Relaxed structures: P6/mmm NbB2(10-11) on Pbca PdSe2(001)

8 cells of NbB2(10-11) on 3 of PdSe2(001), with [1-210] along [010]; the film is strained by +1.5% and −4.8% in the plane and +1.1% along its normal. The learned potential PET-MAD placed the film on the substrate, for up to three pairs of terminations. DFT then relaxed up to 6 Å on each side of the interface, with the rest of the substrate held and the rest of the film rigid, and the same atoms of each slab alone.

The interface (96 B, 48 Nb, 36 Pd and 72 Se atoms), relaxed in r2SCAN+rVV10:
252
Lattice="0 5.9009 0 -17.3303 0 0 0 0 48" pbc="T T F"
Se -13.802 2.279 7.064
Se -8.025 2.279 7.064
Se -2.249 2.279 7.064
Se -12.186 5.23 7.064
Se -6.409 5.23 7.064
Se -0.633 5.23 7.064
Pd -14.415 0.036 7.849
Pd -8.638 0.036 7.849
Pd -2.861 0.036 7.849
Pd -11.576 2.988 7.854
Pd -5.799 2.988 7.854
Pd -0.022 2.988 7.854
Se -16.687 0.716 8.508
Se -10.91 0.716 8.508
Se -5.134 0.716 8.508
Se -15.078 3.667 8.509
Se -9.301 3.667 8.509
Se -3.524 3.667 8.509
Se -13.8 0.692 10.875
Se -8.023 0.692 10.875
Se -2.246 0.692 10.875
Se -12.196 3.641 10.876
Se -6.419 3.641 10.876
Se -0.642 3.641 10.876
Pd -11.553 0 11.58
Pd -5.777 0 11.58
Pd 0 0 11.58
Pd -14.442 2.95 11.58
Pd -8.665 2.95 11.58
Pd -2.888 2.95 11.58
Se -16.684 2.25 12.302
Se -10.907 2.25 12.302
Se -5.131 2.25 12.302
Se -15.088 5.2 12.302
Se -9.311 5.2 12.302
Se -3.534 5.2 12.302
Se -13.796 2.25 14.731
Se -8.019 2.25 14.731
Se -2.242 2.25 14.731
Se -12.2 5.2 14.731
Se -6.423 5.2 14.731
Se -0.646 5.2 14.731
Pd -14.442 0 15.452
Pd -8.665 0 15.452
Pd -2.888 0 15.452
Pd -11.553 2.95 15.452
Pd -5.777 2.95 15.452
Pd 0 2.95 15.452
Se -16.684 0.701 16.174
Se -10.907 0.701 16.174
Se -5.131 0.701 16.174
Se -15.088 3.651 16.174
Se -9.311 3.651 16.174
Se -3.534 3.651 16.174
Se -13.796 0.701 18.603
Se -8.019 0.701 18.603
Se -2.242 0.701 18.603
Se -12.2 3.651 18.603
Se -6.423 3.651 18.603
Se -0.646 3.651 18.603
Pd -11.553 0 19.325
Pd -5.777 0 19.325
Pd 0 0 19.325
Pd -14.442 2.95 19.325
Pd -8.665 2.95 19.325
Pd -2.888 2.95 19.325
Se -16.684 2.25 20.047
Se -10.907 2.25 20.047
Se -5.131 2.25 20.047
Se -15.088 5.2 20.047
Se -9.311 5.2 20.047
Se -3.534 5.2 20.047
Se -13.796 2.25 22.476
Se -8.019 2.25 22.476
Se -2.242 2.25 22.476
Se -12.2 5.2 22.476
Se -6.423 5.2 22.476
Se -0.646 5.2 22.476
Pd -14.442 0 23.197
Pd -8.665 0 23.197
Pd -2.888 0 23.197
Pd -11.553 2.95 23.197
Pd -5.777 2.95 23.197
Pd 0 2.95 23.197
Se -16.696 0.682 23.917
Se -10.883 0.716 23.905
Se -5.122 0.692 23.924
Se -15.093 3.627 23.923
Se -9.313 3.641 23.927
Se -3.541 3.65 23.92
Se -13.742 0.581 25.801
Se -0.878 3.194 26.031
Se -6.284 3.574 26.105
Se -12.661 4.48 26.202
Se -8.002 0.7 26.612
Se -1.743 0.78 26.672
Se -9.269 4.638 27.03
Pd -5.737 5.759 27.087
Pd -17.256 5.096 27.256
Se -5.138 2.159 27.689
Pd -2.616 2.766 27.847
Se -3.486 5.09 27.774
Se -16.041 1.221 27.911
Pd -11.313 5.551 27.976
Se -11.15 2.304 28.115
Pd -13.561 1.106 28.221
Se -15.226 4.078 28.249
Pd -8.34 2.58 28.421
B -12.251 2.563 29.835
B -3.503 5.504 29.795
B -16.587 1.119 29.85
B -7.777 1.101 29.904
B -3.462 2.575 29.916
B -7.754 4.039 29.909
B -16.559 4.064 29.871
B -12.189 5.52 29.897
Nb -10.26 1.063 30.318
Nb -1.636 1.105 30.319
Nb -5.905 2.56 30.276
Nb -10.246 4.072 30.264
Nb -1.61 4.054 30.327
Nb -14.612 5.513 30.34
Nb -5.933 5.519 30.282
B -4.056 1.085 30.446
Nb -14.641 2.591 30.355
B -8.37 5.521 30.378
B -12.759 1.09 30.535
B -17.099 2.588 30.509
B -12.722 4.044 30.495
B -4.06 4.041 30.511
B -17.103 5.541 30.503
B -8.347 2.57 30.605
B -13.83 1.102 32.014
B -5.17 1.087 31.955
B -9.505 2.57 31.986
B -0.851 2.574 31.971
B -13.836 4.041 31.989
B -5.175 4.046 31.966
B -9.49 5.513 31.98
B -0.846 5.531 31.984
Nb -16.285 1.1 32.348
Nb -7.636 1.096 32.334
Nb -11.949 2.568 32.318
Nb -3.308 2.566 32.346
Nb -7.627 4.038 32.334
Nb -16.323 4.053 32.346
Nb -11.974 5.521 32.347
Nb -3.293 5.524 32.359
B -10.072 1.087 32.684
B -1.415 1.101 32.693
B -14.408 2.577 32.707
B -5.738 2.565 32.679
B -10.076 4.047 32.661
B -1.421 4.05 32.694
B -14.409 5.519 32.7
B -5.745 5.52 32.674
B -11.21 1.095 34.083
B -2.549 1.096 34.092
B -15.54 2.574 34.094
B -6.886 2.567 34.079
B -11.21 4.043 34.082
B -2.551 4.043 34.086
B -15.546 5.52 34.092
B -6.878 5.521 34.092
Nb -4.994 1.097 34.446
Nb -0.652 2.573 34.443
Nb -5.003 4.046 34.447
Nb -13.645 1.097 34.47
Nb -9.331 2.572 34.458
Nb -13.64 4.045 34.46
Nb -9.306 5.514 34.451
Nb -0.658 5.52 34.466
B -16.099 1.095 34.794
B -7.434 1.095 34.794
B -11.766 2.57 34.794
B -3.101 2.57 34.794
B -16.099 4.045 34.794
B -7.434 4.045 34.794
B -11.766 5.52 34.794
B -3.101 5.52 34.794
B -17.242 1.095 36.202
B -8.577 1.095 36.202
B -12.909 2.57 36.202
B -4.244 2.57 36.202
B -17.242 4.045 36.202
B -8.577 4.045 36.202
B -12.909 5.521 36.202
B -4.244 5.521 36.202
Nb -10.997 1.096 36.551
Nb -2.332 1.096 36.551
Nb -15.33 2.572 36.551
Nb -6.665 2.572 36.551
Nb -10.997 4.047 36.551
Nb -2.332 4.047 36.551
Nb -15.33 5.522 36.551
Nb -6.665 5.522 36.551
B -13.442 1.095 36.907
B -4.777 1.095 36.907
B -9.11 2.57 36.907
B -0.445 2.57 36.907
B -13.442 4.045 36.907
B -4.777 4.045 36.907
B -9.11 5.521 36.907
B -0.445 5.521 36.907
B -14.563 1.095 38.31
B -5.898 1.095 38.31
B -10.231 2.57 38.31
B -1.566 2.57 38.31
B -14.563 4.045 38.31
B -5.898 4.045 38.31
B -10.231 5.52 38.31
B -1.566 5.52 38.31
Nb -16.995 1.096 38.652
Nb -8.33 1.096 38.652
Nb -12.663 2.571 38.652
Nb -3.998 2.571 38.652
Nb -16.995 4.047 38.652
Nb -8.33 4.047 38.652
Nb -12.663 5.522 38.652
Nb -3.998 5.522 38.652
B -10.804 1.095 39.011
B -2.139 1.095 39.011
B -15.136 2.57 39.011
B -6.471 2.57 39.011
B -10.804 4.045 39.011
B -2.139 4.045 39.011
B -15.136 5.521 39.011
B -6.471 5.521 39.011
B -11.891 1.097 40.612
B -3.226 1.097 40.612
B -16.224 2.572 40.612
B -7.559 2.572 40.612
B -11.891 4.047 40.612
B -3.226 4.047 40.612
B -16.224 5.523 40.612
B -7.559 5.523 40.612
Nb -14.329 1.096 40.664
Nb -5.664 1.096 40.664
Nb -9.997 2.571 40.664
Nb -1.332 2.571 40.664
Nb -14.329 4.046 40.664
Nb -5.664 4.046 40.664
Nb -9.997 5.522 40.664
Nb -1.332 5.522 40.664
B -16.866 1.095 41.061
B -8.201 1.095 41.061
B -12.533 2.571 41.061
B -3.868 2.571 41.061
B -16.866 4.046 41.061
B -8.201 4.046 41.061
B -12.533 5.521 41.061
B -3.868 5.521 41.061

The strained slab of P6/mmm NbB2(10-11) alone (96 B and 48 Nb atoms), relaxed in r2SCAN+rVV10:
144
Lattice="0 5.9009 0 -17.3303 0 0 0 0 25.6" pbc="T T F"
B -16.326 1.067 7.233
B -7.661 1.067 7.233
B -11.993 2.543 7.233
B -3.328 2.543 7.233
B -16.326 4.018 7.233
B -7.661 4.018 7.233
B -11.993 5.493 7.233
B -3.328 5.493 7.233
B -12.63 1.067 7.631
Nb -10.173 1.067 7.641
B -3.965 1.067 7.631
Nb -1.508 1.067 7.641
B -16.962 2.543 7.631
Nb -14.505 2.543 7.641
B -8.297 2.543 7.631
Nb -5.84 2.543 7.641
B -12.63 4.018 7.631
Nb -10.173 4.018 7.641
B -3.965 4.018 7.631
Nb -1.508 4.018 7.641
B -16.962 5.493 7.631
Nb -14.505 5.493 7.641
B -8.297 5.493 7.632
Nb -5.84 5.493 7.641
B -13.731 1.067 9.294
B -5.066 1.067 9.294
B -9.398 2.543 9.294
B -0.733 2.543 9.294
B -13.731 4.018 9.294
B -5.066 4.018 9.294
B -9.398 5.493 9.294
B -0.733 5.493 9.294
Nb -16.208 1.067 9.645
Nb -7.543 1.067 9.645
Nb -11.876 2.543 9.645
Nb -3.21 2.543 9.645
Nb -16.208 4.018 9.645
Nb -7.543 4.018 9.645
Nb -11.876 5.493 9.645
Nb -3.21 5.493 9.645
B -9.987 1.067 9.983
B -1.322 1.067 9.983
B -14.32 2.543 9.983
B -5.655 2.543 9.983
B -9.987 4.018 9.983
B -1.322 4.018 9.983
B -14.32 5.493 9.983
B -5.655 5.493 9.983
B -11.133 1.067 11.388
B -2.468 1.067 11.388
B -15.466 2.542 11.388
B -6.801 2.542 11.388
B -11.133 4.018 11.388
B -2.468 4.018 11.388
B -15.466 5.493 11.388
B -6.801 5.493 11.388
Nb -13.583 1.067 11.755
Nb -4.918 1.067 11.755
Nb -9.25 2.543 11.755
Nb -0.585 2.543 11.755
Nb -13.583 4.018 11.755
Nb -4.918 4.018 11.755
Nb -9.25 5.493 11.755
Nb -0.585 5.493 11.755
B -16.018 1.067 12.098
B -7.353 1.067 12.098
B -11.686 2.542 12.098
B -3.021 2.542 12.098
B -16.018 4.018 12.098
B -7.353 4.018 12.098
B -11.686 5.493 12.098
B -3.021 5.493 12.098
B -17.162 1.067 13.505
B -8.496 1.067 13.505
B -12.829 2.543 13.505
B -4.164 2.543 13.505
B -17.162 4.018 13.505
B -8.496 4.018 13.505
B -12.829 5.493 13.505
B -4.164 5.493 13.505
Nb -10.917 1.069 13.854
Nb -2.252 1.069 13.854
Nb -15.249 2.544 13.854
Nb -6.584 2.544 13.854
Nb -10.917 4.019 13.854
Nb -2.252 4.019 13.854
Nb -15.249 5.495 13.854
Nb -6.584 5.495 13.854
B -13.362 1.067 14.21
B -4.697 1.067 14.21
B -9.03 2.543 14.21
B -0.364 2.543 14.21
B -13.362 4.018 14.21
B -4.697 4.018 14.21
B -9.03 5.493 14.21
B -0.364 5.493 14.21
B -14.483 1.067 15.613
B -5.818 1.067 15.613
B -10.15 2.542 15.613
B -1.485 2.542 15.613
B -14.483 4.018 15.613
B -5.818 4.018 15.613
B -10.15 5.493 15.613
B -1.485 5.493 15.613
Nb -16.915 1.069 15.955
Nb -8.25 1.069 15.955
Nb -12.582 2.544 15.955
Nb -3.917 2.544 15.955
Nb -16.915 4.019 15.955
Nb -8.25 4.019 15.955
Nb -12.582 5.495 15.955
Nb -3.917 5.495 15.955
B -10.724 1.067 16.315
B -2.058 1.067 16.315
B -15.056 2.543 16.315
B -6.391 2.543 16.315
B -10.724 4.018 16.315
B -2.058 4.018 16.315
B -15.056 5.493 16.315
B -6.391 5.493 16.315
B -11.811 1.07 17.916
B -3.146 1.07 17.916
B -16.143 2.545 17.916
B -7.478 2.545 17.916
B -11.811 4.02 17.916
B -3.146 4.02 17.916
B -16.143 5.495 17.916
B -7.478 5.495 17.916
Nb -14.249 1.069 17.967
Nb -5.584 1.069 17.967
Nb -9.916 2.544 17.967
Nb -1.251 2.544 17.967
Nb -14.249 4.019 17.967
Nb -5.584 4.019 17.967
Nb -9.916 5.494 17.967
Nb -1.251 5.494 17.967
B -16.786 1.068 18.364
B -8.12 1.068 18.364
B -12.453 2.543 18.364
B -3.788 2.543 18.364
B -16.786 4.019 18.364
B -8.12 4.019 18.364
B -12.453 5.494 18.364
B -3.788 5.494 18.364
